Relaxed structures from a DFT study of an adatom of Sb on free-standing monolayer 1T-ZrSe2

They can include metastable forms and reference structures, such as a clean host or a free molecule. Learned potentials proposed many of the starting structures, and made any amorphous part.

A slab (SbSe72Zr36, charge -2, net moment 1 μB), relaxed in r2SCAN+rVV10:
109
Lattice="22.7573 0 0 -11.3786 19.7084 0 0 0 19" pbc="T T F"
Se 5.681 1.073 7.3
Se 9.508 1.075 7.323
Se 3.807 4.398 7.315
Se 7.599 4.401 7.288
Se 5.692 7.704 7.33
Se -3.794 17.481 7.329
Se 1.83 1.053 7.432
Se 11.395 4.397 7.38
Se 1.859 7.671 7.401
Se 9.517 7.7 7.364
Se -0.03 10.929 7.42
Se 3.788 10.982 7.394
Se 7.599 11.009 7.407
Se 11.407 10.972 7.434
Se -5.7 14.189 7.396
Se -1.899 14.197 7.387
Se 1.905 14.249 7.433
Se 13.266 14.241 7.449
Se -7.618 17.484 7.38
Se 0.032 17.498 7.398
Se 13.354 1.066 7.501
Se 0.007 4.383 7.473
Se -1.961 7.596 7.547
Se 13.345 7.644 7.492
Se -3.806 10.894 7.456
Se 15.194 10.918 7.466
Se 5.698 14.311 7.51
Se 9.479 14.307 7.517
Se 11.332 17.557 7.549
Se 17.097 7.587 7.609
Se 3.833 17.58 7.582
Se 15.25 4.34 7.677
Se 20.713 1.054 7.842
Se 7.574 17.733 7.809
Se 18.894 4.244 7.907
Se 17.18 1.131 7.957
Zr 5.709 3.286 8.848
Zr 1.963 3.298 8.926
Zr 9.479 3.289 8.877
Zr 3.813 6.588 8.898
Zr 7.591 6.58 8.874
Zr 5.694 9.874 8.933
Zr -5.692 16.413 8.918
Zr -1.899 16.412 8.919
Zr -7.571 19.699 8.909
Zr -3.794 19.703 8.861
Zr 13.236 3.291 9.016
Zr 11.373 6.584 8.967
Zr -1.898 9.84 9.035
Zr 1.903 9.861 8.957
Zr 9.485 9.873 8.956
Zr 13.267 9.873 9.021
Zr -3.797 13.126 8.975
Zr 0 13.13 8.973
Zr 15.168 13.13 9.004
Zr 3.802 13.16 9.008
Zr 7.588 13.162 9.031
Zr 11.361 13.181 9.032
Zr 1.896 16.413 9.039
Zr 13.265 16.416 9.036
Zr -0.021 19.704 8.953
Zr 0.025 6.591 9.067
Zr 17.069 9.828 9.075
Zr -1.73 3.324 9.152
Zr 15.153 6.574 9.187
Zr 5.718 16.468 9.172
Zr 9.433 16.499 9.16
Zr -11.351 19.701 9.155
Zr 3.753 19.689 9.238
Zr -3.774 6.547 9.263
Zr 16.942 3.269 9.518
Zr 18.962 0.2 9.798
Se 7.571 2.176 10.426
Se 5.712 5.468 10.436
Se 3.889 2.186 10.467
Se 11.246 2.173 10.521
Se 1.994 5.483 10.524
Se 9.44 5.465 10.469
Se 7.58 8.743 10.489
Se 3.815 8.751 10.496
Se 11.345 8.762 10.549
Se 1.883 12.033 10.541
Se -7.539 15.331 10.548
Se -3.795 15.337 10.507
Se -0.053 15.314 10.542
Se -5.659 18.613 10.462
Se -1.946 18.605 10.476
Se 13.166 5.485 10.624
Se 0.041 8.798 10.594
Se 5.683 12.018 10.556
Se 9.48 12.027 10.573
Se 13.286 12.047 10.583
Se -5.681 12.075 10.578
Se -1.895 12.064 10.556
Se 3.723 15.275 10.636
Se 11.448 15.297 10.643
Se -9.356 18.604 10.596
Se 1.753 18.569 10.639
Se 0.319 2.196 10.681
Se -3.771 8.836 10.69
Se 15.146 8.817 10.665
Se 7.588 15.28 10.697
Se 14.773 2.147 10.798
Se -1.786 5.564 10.752
Se 17.025 5.602 10.871
Se 5.515 18.466 10.905
Se 9.7 18.492 10.893
Se 17.711 1.951 11.67
Sb 20.268 2.087 11.712

A slab (SbSe72Zr36, charge -2, net moment 3 μB), relaxed in r2SCAN+rVV10:
109
Lattice="22.7573 0 0 -11.3786 19.7084 0 0 0 19" pbc="T T F"
Se 5.689 1.075 7.294
Se 9.501 1.083 7.326
Se 3.838 4.432 7.304
Se 7.611 4.426 7.306
Se -3.798 17.466 7.347
Se 1.857 1.055 7.398
Se 0.034 4.417 7.43
Se 11.387 4.423 7.397
Se 1.861 7.682 7.446
Se 5.702 7.731 7.381
Se 9.515 7.728 7.422
Se -1.905 14.179 7.434
Se -7.619 17.468 7.405
Se 0.021 17.486 7.41
Se 13.323 1.079 7.481
Se 13.329 7.666 7.539
Se -3.809 10.888 7.52
Se -0.03 10.92 7.481
Se 15.186 10.919 7.53
Se 3.784 10.979 7.463
Se 7.603 11.024 7.485
Se 11.398 10.993 7.517
Se -5.703 14.175 7.451
Se 1.901 14.228 7.476
Se 13.258 14.228 7.515
Se -1.958 7.598 7.597
Se 17.092 7.594 7.646
Se 5.703 14.287 7.563
Se 9.474 14.323 7.607
Se 11.323 17.524 7.574
Se 3.827 17.551 7.568
Se 15.217 4.362 7.651
Se 20.731 1.051 7.79
Se 7.582 17.712 7.821
Se 17.15 1.127 7.877
Se 18.901 4.251 7.872
Zr 5.716 3.292 8.847
Zr 1.992 3.304 8.881
Zr 9.464 3.291 8.89
Zr 3.828 6.598 8.939
Zr 7.594 6.592 8.924
Zr -1.904 16.401 8.948
Zr -7.544 19.694 8.904
Zr -3.787 19.696 8.865
Zr -0.03 19.692 8.946
Zr 13.196 3.292 9.021
Zr 11.36 6.595 9.02
Zr 1.911 9.874 9.029
Zr 5.696 9.878 9.011
Zr 9.481 9.881 9.047
Zr -3.798 13.116 9.037
Zr -0.007 13.123 9.031
Zr -5.688 16.403 8.951
Zr -1.692 3.327 9.059
Zr 0.053 6.604 9.098
Zr -1.9 9.834 9.097
Zr 17.064 9.836 9.137
Zr 13.264 9.873 9.095
Zr 15.168 13.132 9.072
Zr 3.799 13.164 9.07
Zr 7.58 13.158 9.123
Zr 11.368 13.171 9.122
Zr 1.883 16.4 9.052
Zr 13.277 16.416 9.077
Zr -11.31 19.697 9.1
Zr 15.136 6.587 9.211
Zr 5.707 16.465 9.185
Zr 9.442 16.477 9.234
Zr 3.728 19.68 9.184
Zr 18.968 6.541 9.281
Zr 16.895 3.285 9.418
Zr 18.939 0.186 9.677
Se 3.89 2.191 10.45
Se 7.573 2.172 10.437
Se 11.256 2.167 10.526
Se 9.434 5.449 10.507
Se 1.997 5.455 10.531
Se 5.713 5.451 10.466
Se -3.797 15.341 10.549
Se -5.662 18.623 10.475
Se -1.946 18.61 10.49
Se 0.342 2.207 10.621
Se 13.169 5.465 10.649
Se 3.814 8.738 10.565
Se 7.574 8.73 10.561
Se 11.347 8.75 10.627
Se 1.878 12.027 10.612
Se 5.669 12.022 10.637
Se -5.68 12.063 10.65
Se -1.898 12.051 10.621
Se -7.539 15.342 10.605
Se -0.053 15.321 10.582
Se -9.367 18.633 10.6
Se 1.759 18.583 10.63
Se -3.775 8.791 10.744
Se 0.033 8.758 10.653
Se 15.145 8.79 10.723
Se 9.48 12.031 10.668
Se 13.284 12.049 10.663
Se 3.715 15.294 10.669
Se 11.435 15.334 10.708
Se 14.824 2.151 10.764
Se -1.795 5.46 10.752
Se 7.573 15.312 10.763
Se 17.017 5.54 10.863
Se 5.503 18.501 10.864
Se 9.645 18.63 10.886
Se 17.808 1.886 11.584
Sb 20.337 2.159 11.706

A slab (SbSe72Zr36, charge +2, net moment 1 μB), relaxed in HSE06:
109
Lattice="22.7534 0 0 -11.3767 19.705 0 0 0 19" pbc="T T F"
Se 1.938 1.107 7.051
Se 5.757 1.149 7.12
Se 16.996 1.149 7.12
Se 20.815 1.107 7.051
Se 0 4.391 7.067
Se 3.839 4.393 7.114
Se 18.914 4.393 7.113
Se -1.909 7.673 7.088
Se 1.909 7.673 7.089
Se 5.715 7.656 7.136
Se 17.038 7.656 7.135
Se 7.597 10.919 7.131
Se 11.377 10.891 7.142
Se 15.156 10.919 7.131
Se -3.803 10.952 7.105
Se 0 10.963 7.092
Se 3.803 10.952 7.105
Se 9.491 14.13 7.064
Se 13.262 14.13 7.065
Se -5.697 14.238 7.105
Se -1.898 14.248 7.104
Se 1.898 14.248 7.104
Se 5.697 14.238 7.105
Se -3.792 17.548 7.14
Se 0 17.544 7.145
Se 3.792 17.548 7.139
Se 11.377 17.502 7.052
Se 9.487 1.118 7.186
Se 13.266 1.118 7.185
Se 7.609 4.382 7.185
Se 11.376 4.378 7.212
Se 15.144 4.382 7.185
Se 9.492 7.64 7.179
Se 13.261 7.64 7.179
Se -7.625 17.564 7.155
Se 7.625 17.564 7.155
Zr 0 0.073 8.458
Zr 9.498 16.258 8.53
Zr 13.255 16.258 8.53
Zr 3.941 0.12 8.593
Zr 18.813 0.12 8.593
Zr -1.918 3.343 8.615
Zr 1.918 3.343 8.616
Zr 0 6.599 8.631
Zr 11.377 0.003 8.734
Zr -3.788 6.601 8.666
Zr 3.788 6.601 8.667
Zr 7.596 6.585 8.744
Zr 15.157 6.585 8.743
Zr -5.674 9.847 8.679
Zr 5.674 9.847 8.68
Zr 9.472 9.82 8.732
Zr 13.282 9.82 8.732
Zr -1.891 9.871 8.652
Zr 1.891 9.871 8.652
Zr 11.377 13.027 8.703
Zr -7.545 13.09 8.678
Zr -3.782 13.144 8.659
Zr 0 13.142 8.667
Zr 3.782 13.144 8.66
Zr 7.545 13.09 8.678
Zr -5.691 16.419 8.666
Zr -1.895 16.411 8.677
Zr 1.895 16.411 8.677
Zr 5.691 16.419 8.665
Zr 9.493 3.295 8.786
Zr 13.261 3.295 8.786
Zr 5.729 3.357 8.753
Zr 17.024 3.357 8.752
Zr 11.377 6.56 8.779
Zr -3.732 19.7 8.752
Zr 3.732 19.7 8.752
Se 0 2.159 10.141
Se 3.764 2.193 10.223
Se 18.989 2.193 10.222
Se -1.879 5.469 10.208
Se 1.879 5.469 10.208
Se -3.774 8.767 10.237
Se 0 8.759 10.211
Se 3.774 8.767 10.237
Se -5.676 12.048 10.243
Se -1.897 12.048 10.225
Se 1.897 12.049 10.225
Se 5.676 12.049 10.243
Se -7.626 15.325 10.192
Se -3.81 15.33 10.233
Se 0 15.324 10.239
Se 3.81 15.331 10.233
Se 7.626 15.325 10.192
Se 11.377 15.314 10.176
Se -9.505 18.554 10.198
Se -5.728 18.63 10.232
Se 5.727 18.63 10.232
Se 9.504 18.554 10.198
Se 7.571 2.191 10.31
Se 11.377 2.174 10.331
Se 15.182 2.191 10.31
Se 5.658 5.501 10.29
Se 9.468 5.486 10.332
Se 13.285 5.486 10.332
Se 17.095 5.501 10.29
Se 7.561 8.771 10.287
Se 11.377 8.768 10.308
Se 15.192 8.771 10.287
Se 9.469 12.041 10.262
Se 13.284 12.041 10.262
Se -1.896 18.588 10.294
Se 1.896 18.588 10.294
Sb 11.377 18.877 11.949

A slab (SbSe72Zr36, charge +1), relaxed in HSE06:
109
Lattice="22.7534 0 0 -11.3767 19.705 0 0 0 19" pbc="T T F"
Se -0.007 4.378 7.093
Se 3.812 4.373 7.144
Se 18.928 4.371 7.148
Se 9.481 7.627 7.121
Se 13.261 7.625 7.119
Se -1.908 7.672 7.063
Se 1.896 7.674 7.064
Se 5.702 7.654 7.096
Se 17.039 7.651 7.094
Se 7.586 10.933 7.088
Se 11.369 10.905 7.091
Se 15.154 10.931 7.082
Se -3.805 10.968 7.063
Se -0.005 10.979 7.059
Se 3.794 10.97 7.07
Se 9.486 14.171 7.083
Se 13.251 14.172 7.078
Se -5.705 14.266 7.106
Se -1.907 14.267 7.093
Se 1.898 14.268 7.099
Se 5.692 14.268 7.118
Se 5.668 1.119 7.202
Se 9.459 1.095 7.19
Se 13.286 1.094 7.195
Se 17.072 1.118 7.212
Se 15.167 4.349 7.178
Se 7.575 4.351 7.175
Se 11.372 4.352 7.178
Se -3.823 17.549 7.17
Se -0.003 17.541 7.151
Se 3.813 17.549 7.182
Se -7.641 17.576 7.238
Se 7.627 17.576 7.249
Se 1.812 1.045 7.319
Se 20.925 1.045 7.324
Se 11.369 17.647 7.307
Zr -3.782 6.59 8.646
Zr -0.006 6.602 8.632
Zr 3.77 6.589 8.646
Zr -5.679 9.843 8.625
Zr 5.666 9.842 8.631
Zr -1.9 9.873 8.612
Zr 1.888 9.873 8.616
Zr -3.793 13.147 8.64
Zr -0.006 13.148 8.644
Zr 9.515 16.273 8.608
Zr 13.224 16.274 8.603
Zr 11.37 0.003 8.731
Zr 3.854 0.106 8.744
Zr -1.903 3.333 8.688
Zr 1.889 3.332 8.684
Zr 7.58 6.576 8.693
Zr 11.37 6.553 8.716
Zr 15.161 6.577 8.692
Zr 9.463 9.816 8.664
Zr 13.278 9.816 8.661
Zr 11.371 13.027 8.685
Zr -7.555 13.095 8.655
Zr 3.781 13.146 8.65
Zr 7.543 13.094 8.664
Zr -5.717 16.418 8.726
Zr -1.908 16.419 8.687
Zr 1.895 16.419 8.695
Zr 5.704 16.418 8.741
Zr 18.885 0.107 8.754
Zr 5.699 3.337 8.783
Zr 9.477 3.287 8.758
Zr 13.262 3.287 8.762
Zr 17.041 3.338 8.79
Zr -3.773 19.695 8.779
Zr 3.759 19.696 8.79
Zr -0.006 0.107 9.1
Se -1.899 5.549 10.228
Se 1.887 5.548 10.227
Se -3.786 8.79 10.196
Se -0.007 8.79 10.182
Se 3.773 8.788 10.199
Se 7.561 8.769 10.231
Se 11.372 8.761 10.239
Se 15.181 8.771 10.228
Se -5.68 12.032 10.208
Se -1.902 12.047 10.195
Se 1.886 12.046 10.2
Se 5.669 12.03 10.217
Se 9.464 12.007 10.228
Se 13.281 12.008 10.224
Se 11.373 15.24 10.237
Se -7.61 15.264 10.231
Se -3.8 15.308 10.245
Se -0.009 15.317 10.237
Se 7.602 15.264 10.241
Se 3.773 2.232 10.325
Se 7.58 2.201 10.321
Se 11.369 2.182 10.313
Se 15.16 2.203 10.329
Se 18.969 2.234 10.332
Se 5.66 5.527 10.273
Se 9.466 5.494 10.283
Se 13.275 5.496 10.284
Se 17.081 5.531 10.275
Se 3.785 15.308 10.256
Se -5.704 18.608 10.312
Se -1.896 18.59 10.301
Se 1.879 18.59 10.307
Se 5.692 18.61 10.324
Se -0.005 2.484 10.362
Se -9.391 18.379 10.446
Se 9.383 18.378 10.452
Sb 11.375 19.101 11.941

A slab (SbSe72Zr36, charge +1), relaxed in HSE06:
109
Lattice="22.7534 0 0 -11.3767 19.705 0 0 0 19" pbc="T T F"
Se 0 4.374 7.091
Se 3.818 4.368 7.144
Se 18.935 4.367 7.144
Se 5.709 7.648 7.095
Se 9.487 7.623 7.122
Se 13.266 7.623 7.122
Se 17.045 7.648 7.095
Se -1.902 7.669 7.062
Se 1.902 7.669 7.063
Se 7.593 10.928 7.087
Se 11.377 10.901 7.093
Se 15.16 10.928 7.086
Se -3.8 10.965 7.066
Se 0 10.975 7.058
Se 3.8 10.965 7.067
Se 9.494 14.168 7.082
Se 13.259 14.168 7.081
Se -5.699 14.263 7.112
Se -1.902 14.263 7.096
Se 1.903 14.263 7.096
Se 5.699 14.263 7.113
Se 5.675 1.114 7.205
Se 9.463 1.091 7.193
Se 13.29 1.09 7.193
Se 17.079 1.113 7.205
Se 7.582 4.347 7.177
Se 11.377 4.349 7.179
Se 15.172 4.347 7.176
Se -3.817 17.545 7.176
Se 0 17.537 7.152
Se 3.818 17.545 7.176
Se -7.634 17.57 7.242
Se 7.634 17.57 7.243
Se 1.819 1.04 7.32
Se 20.934 1.04 7.32
Se 11.377 17.643 7.307
Zr -3.776 6.586 8.644
Zr 0 6.596 8.631
Zr 3.776 6.586 8.645
Zr -5.673 9.838 8.628
Zr 5.673 9.838 8.629
Zr -1.893 9.868 8.613
Zr 1.893 9.868 8.614
Zr -3.786 13.141 8.644
Zr 0 13.144 8.644
Zr 3.786 13.141 8.645
Zr 9.523 16.269 8.606
Zr 13.231 16.269 8.606
Zr 11.377 0 8.732
Zr 3.86 0.1 8.745
Zr 18.893 0.1 8.745
Zr -1.895 3.327 8.685
Zr 1.896 3.327 8.685
Zr 11.377 6.549 8.718
Zr 7.586 6.572 8.694
Zr 15.168 6.572 8.693
Zr 9.469 9.812 8.665
Zr 13.285 9.812 8.664
Zr 11.377 13.022 8.686
Zr -7.549 13.091 8.66
Zr 7.549 13.09 8.66
Zr -5.709 16.413 8.733
Zr -1.901 16.415 8.691
Zr 1.901 16.415 8.691
Zr 5.709 16.413 8.734
Zr 5.705 3.334 8.785
Zr 9.484 3.283 8.76
Zr 13.269 3.283 8.76
Zr 17.049 3.334 8.784
Zr -3.766 19.692 8.784
Zr 3.766 19.692 8.785
Zr 0 0.102 9.103
Se -1.893 5.545 10.226
Se 1.893 5.544 10.226
Se -3.779 8.784 10.197
Se 0 8.786 10.181
Se 3.779 8.784 10.198
Se 7.566 8.766 10.231
Se 11.377 8.757 10.241
Se 15.187 8.766 10.231
Se -5.674 12.027 10.212
Se -1.894 12.042 10.197
Se 1.894 12.042 10.198
Se 5.674 12.027 10.213
Se 9.469 12.005 10.227
Se 13.285 12.005 10.227
Se 11.377 15.237 10.238
Se -7.605 15.26 10.236
Se 0 15.312 10.237
Se 7.605 15.26 10.236
Se 3.779 2.228 10.326
Se 7.586 2.198 10.324
Se 11.377 2.178 10.313
Se 15.168 2.198 10.324
Se 18.974 2.228 10.326
Se 5.666 5.524 10.273
Se 9.472 5.49 10.285
Se 13.282 5.491 10.285
Se 17.087 5.524 10.273
Se -3.792 15.304 10.25
Se 3.792 15.304 10.251
Se -5.698 18.606 10.316
Se -1.888 18.586 10.304
Se 1.888 18.586 10.304
Se 5.698 18.606 10.316
Se 0 2.481 10.36
Se -9.384 18.374 10.449
Se 9.385 18.374 10.45
Sb 11.377 19.091 11.942

A slab (SbSe72Zr36, net moment 1 μB), relaxed in HSE06:
109
Lattice="22.7534 0 0 -11.3767 19.705 0 0 0 19" pbc="T T F"
Se 5.686 7.628 7.283
Se 9.487 7.613 7.278
Se 13.284 7.629 7.299
Se -1.897 7.662 7.335
Se 1.889 7.651 7.306
Se 17.072 7.651 7.322
Se 7.579 10.932 7.252
Se 11.393 10.935 7.263
Se -3.793 10.987 7.322
Se -0.002 10.986 7.314
Se 3.781 10.974 7.285
Se 15.182 10.975 7.305
Se 9.487 14.211 7.299
Se 9.48 1.051 7.446
Se -0.03 4.332 7.438
Se 3.791 4.329 7.385
Se 7.575 4.315 7.367
Se 11.394 4.317 7.372
Se 15.178 4.332 7.396
Se 18.995 4.331 7.445
Se -5.69 14.287 7.403
Se -1.899 14.274 7.391
Se 1.895 14.286 7.387
Se 5.677 14.297 7.368
Se 13.288 14.298 7.388
Se 5.636 1.043 7.496
Se 13.325 1.048 7.492
Se -7.616 17.545 7.532
Se -3.81 17.516 7.468
Se 0.014 17.517 7.46
Se 3.826 17.547 7.516
Se 17.189 1.004 7.647
Se 7.586 17.641 7.595
Se 11.386 17.639 7.603
Se 1.776 0.998 7.651
Se 20.862 1.029 7.764
Zr 5.687 9.833 8.81
Zr 9.481 9.834 8.804
Zr 13.279 9.83 8.829
Zr 1.908 9.871 8.848
Zr -3.811 6.612 8.919
Zr 0.027 6.613 8.913
Zr 3.79 6.566 8.885
Zr 7.585 6.56 8.859
Zr 11.378 6.56 8.868
Zr 15.175 6.566 8.905
Zr -5.694 9.871 8.862
Zr -1.894 9.869 8.858
Zr -7.588 13.14 8.917
Zr -3.791 13.148 8.932
Zr 0.002 13.148 8.921
Zr 3.799 13.139 8.898
Zr 7.57 13.097 8.853
Zr 11.395 13.092 8.869
Zr 9.487 16.322 8.878
Zr 1.938 3.268 8.961
Zr 5.706 3.272 8.986
Zr 9.481 3.272 8.95
Zr 13.255 3.27 8.992
Zr 17.024 3.271 8.967
Zr -5.708 16.42 9.046
Zr -1.895 16.423 9.011
Zr 1.918 16.419 9.029
Zr -3.799 19.691 9.025
Zr 0.014 19.69 9.02
Zr -1.891 3.394 9.054
Zr 5.726 16.406 9.056
Zr 13.237 16.409 9.075
Zr -7.613 19.697 9.135
Zr 3.829 19.693 9.125
Zr 19.062 0.014 9.433
Zr 22.661 0.017 9.45
Se -3.789 8.797 10.445
Se 0.006 8.799 10.437
Se 3.804 8.782 10.407
Se 7.587 8.76 10.386
Se 11.371 8.759 10.395
Se 15.163 8.78 10.425
Se 5.692 11.99 10.414
Se 9.478 11.981 10.395
Se 13.268 11.991 10.433
Se 5.698 5.513 10.464
Se 9.479 5.501 10.451
Se 13.265 5.508 10.475
Se 17.051 5.55 10.49
Se -1.892 5.594 10.534
Se 1.923 5.563 10.478
Se -5.69 12.017 10.466
Se -1.891 12.027 10.465
Se 1.904 12.017 10.451
Se 7.581 15.169 10.504
Se 11.368 15.18 10.516
Se -0.001 15.289 10.546
Se 3.803 2.248 10.598
Se 7.597 2.211 10.552
Se 11.368 2.207 10.553
Se 15.166 2.24 10.598
Se -7.581 15.258 10.573
Se -3.784 15.29 10.555
Se 3.79 15.256 10.554
Se -5.665 18.596 10.632
Se -1.894 18.602 10.583
Se 1.876 18.591 10.62
Se 0.121 2.536 10.781
Se 18.861 2.493 10.786
Se -9.446 18.547 10.768
Se 5.652 18.541 10.75
Se 9.447 18.013 10.879
Sb 20.903 0.779 11.748

A slab (SbSe72Zr36, net moment 1 μB), relaxed in HSE06:
109
Lattice="22.7534 0 0 -11.3767 19.705 0 0 0 19" pbc="T T F"
Se 0 4.38 7.097
Se 3.817 4.373 7.146
Se 18.936 4.372 7.146
Se 9.487 7.627 7.118
Se 13.267 7.627 7.119
Se -1.902 7.675 7.07
Se 1.902 7.675 7.07
Se 5.707 7.653 7.098
Se 17.046 7.653 7.098
Se 7.591 10.926 7.096
Se 11.377 10.898 7.102
Se 15.162 10.927 7.097
Se -3.799 10.966 7.082
Se 0 10.976 7.074
Se 3.799 10.966 7.082
Se 9.493 14.166 7.084
Se 13.26 14.166 7.084
Se -5.698 14.262 7.119
Se -1.903 14.262 7.105
Se 1.902 14.263 7.105
Se 5.697 14.262 7.119
Se 5.676 1.114 7.198
Se 9.465 1.09 7.187
Se 13.289 1.09 7.187
Se 17.078 1.114 7.2
Se 11.377 4.349 7.176
Se 7.583 4.351 7.175
Se 15.171 4.351 7.176
Se -3.816 17.543 7.182
Se 0 17.534 7.16
Se 3.816 17.542 7.182
Se 1.825 1.046 7.315
Se 20.929 1.046 7.316
Se -7.634 17.569 7.25
Se 7.632 17.569 7.25
Se 11.376 17.632 7.307
Zr 0 6.601 8.638
Zr -5.676 9.84 8.642
Zr 5.676 9.84 8.642
Zr -1.895 9.872 8.628
Zr 1.895 9.872 8.628
Zr 9.523 16.266 8.618
Zr 13.23 16.266 8.618
Zr 11.377 0.004 8.735
Zr 3.866 0.107 8.749
Zr -1.898 3.334 8.69
Zr 1.898 3.334 8.689
Zr -3.781 6.59 8.654
Zr 3.781 6.59 8.654
Zr 7.59 6.575 8.698
Zr 11.377 6.552 8.718
Zr 15.164 6.575 8.698
Zr 9.47 9.812 8.672
Zr 13.283 9.812 8.673
Zr 11.376 13.022 8.694
Zr -7.552 13.09 8.671
Zr -3.789 13.145 8.659
Zr 0 13.147 8.658
Zr 3.789 13.145 8.659
Zr 7.552 13.09 8.67
Zr -5.712 16.417 8.737
Zr -1.902 16.418 8.7
Zr 1.902 16.419 8.7
Zr 5.712 16.417 8.738
Zr 18.889 0.106 8.751
Zr 5.708 3.339 8.78
Zr 9.485 3.289 8.757
Zr 13.268 3.289 8.757
Zr 17.045 3.338 8.78
Zr -3.763 19.696 8.785
Zr 3.764 19.697 8.784
Zr 0.002 0.106 9.087
Se -1.893 5.546 10.236
Se 1.893 5.546 10.236
Se -3.78 8.786 10.209
Se 0 8.787 10.194
Se 3.78 8.786 10.209
Se 7.566 8.768 10.239
Se 11.376 8.758 10.247
Se 15.186 8.768 10.24
Se -5.676 12.03 10.23
Se -1.894 12.047 10.216
Se 1.894 12.047 10.216
Se 5.675 12.029 10.23
Se 9.469 12.005 10.243
Se 13.284 12.005 10.243
Se 11.376 15.238 10.247
Se -7.604 15.263 10.245
Se 0 15.32 10.248
Se 7.604 15.263 10.245
Se 3.783 2.237 10.327
Se 7.586 2.204 10.321
Se 11.377 2.186 10.312
Se 15.168 2.204 10.321
Se 18.971 2.238 10.328
Se 5.667 5.524 10.282
Se 9.473 5.491 10.292
Se 13.28 5.492 10.292
Se 17.086 5.524 10.282
Se -3.794 15.312 10.26
Se 3.793 15.311 10.26
Se -5.698 18.613 10.324
Se -1.889 18.594 10.313
Se 1.888 18.594 10.312
Se 5.697 18.612 10.325
Se 0 2.479 10.357
Se -9.386 18.38 10.446
Se 9.385 18.38 10.447
Sb 11.377 19.1 11.93

A slab (SbSe72Zr36, charge -1, net moment 2 μB), relaxed in HSE06:
109
Lattice="22.7534 0 0 -11.3767 19.705 0 0 0 19" pbc="T T F"
Se 5.659 1.083 7.044
Se 9.472 1.095 6.992
Se 13.277 1.105 7.008
Se 3.768 4.357 7.04
Se 7.568 4.367 7.006
Se 11.378 4.38 7.005
Se 15.18 4.378 7.044
Se 1.883 7.647 7.002
Se -1.896 7.651 7.018
Se 5.685 7.653 6.983
Se 9.484 7.66 7
Se 13.275 7.662 7.013
Se 17.063 7.659 7.029
Se -3.795 10.946 7.002
Se -0.003 10.943 6.982
Se 3.79 10.945 6.976
Se 7.595 10.943 6.995
Se 15.166 10.946 7.025
Se 11.384 10.955 7.035
Se -5.696 14.239 7.017
Se -1.901 14.233 6.984
Se 1.901 14.237 6.971
Se 5.705 14.248 7.007
Se 9.513 14.21 7.034
Se -3.811 17.513 7.007
Se -0.002 17.517 6.985
Se 3.813 17.527 7.014
Se 17.064 1.132 7.05
Se -0.011 4.352 7.067
Se 18.967 4.366 7.082
Se 13.267 14.243 7.073
Se -7.611 17.522 7.067
Se 7.64 17.553 7.14
Se 1.77 1.021 7.253
Se 20.959 1.033 7.287
Se 11.375 17.64 7.281
Zr 11.36 0.005 8.548
Zr 5.684 9.835 8.535
Zr 1.9 9.853 8.542
Zr 0.002 13.138 8.537
Zr 3.794 13.14 8.535
Zr -1.893 16.424 8.55
Zr 1.899 16.421 8.542
Zr 3.773 0.008 8.646
Zr 15.13 -0.001 8.6
Zr 18.871 0.098 8.623
Zr 1.895 3.264 8.642
Zr 5.689 3.284 8.595
Zr 9.479 3.284 8.558
Zr 13.262 3.291 8.584
Zr -3.784 6.579 8.598
Zr 0.006 6.564 8.598
Zr 3.782 6.557 8.564
Zr 7.584 6.566 8.553
Zr 11.372 6.566 8.578
Zr 15.159 6.582 8.595
Zr 9.481 9.839 8.573
Zr 13.28 9.837 8.59
Zr -5.683 9.855 8.576
Zr -1.892 9.854 8.56
Zr -7.57 13.139 8.593
Zr -3.788 13.14 8.561
Zr 7.563 13.103 8.582
Zr 11.405 13.09 8.648
Zr 9.518 16.291 8.603
Zr -5.689 16.429 8.602
Zr 5.698 16.427 8.604
Zr -3.808 19.701 8.573
Zr -1.899 3.295 8.669
Zr 17.039 3.332 8.661
Zr -9.472 16.412 8.661
Zr 11.367 19.699 9.137
Se 7.598 2.19 10.136
Se 11.365 2.185 10.127
Se 5.694 5.488 10.132
Se 9.474 5.472 10.131
Se -3.78 8.783 10.143
Se 0.011 8.784 10.125
Se 3.795 8.774 10.112
Se 7.574 8.753 10.118
Se 11.375 8.752 10.145
Se -5.662 12.041 10.142
Se 1.9 12.047 10.1
Se 5.67 12.027 10.121
Se -1.879 12.051 10.118
Se -3.765 15.32 10.129
Se 0.007 15.324 10.105
Se 3.776 15.313 10.121
Se -1.882 18.603 10.12
Se 1.873 18.599 10.132
Se 3.83 2.213 10.203
Se 15.137 2.195 10.169
Se 18.927 2.214 10.242
Se -1.899 5.534 10.19
Se 1.916 5.529 10.171
Se 13.265 5.478 10.15
Se 17.063 5.511 10.19
Se 15.181 8.767 10.155
Se 9.468 12.013 10.156
Se 13.301 12.024 10.182
Se -7.537 15.291 10.187
Se 7.559 15.265 10.165
Se 11.377 15.285 10.228
Se -5.632 18.599 10.176
Se 5.625 18.612 10.176
Se 0.012 2.442 10.348
Se -9.257 18.488 10.348
Se 9.192 18.435 10.356
Sb 10.854 19.398 12.029
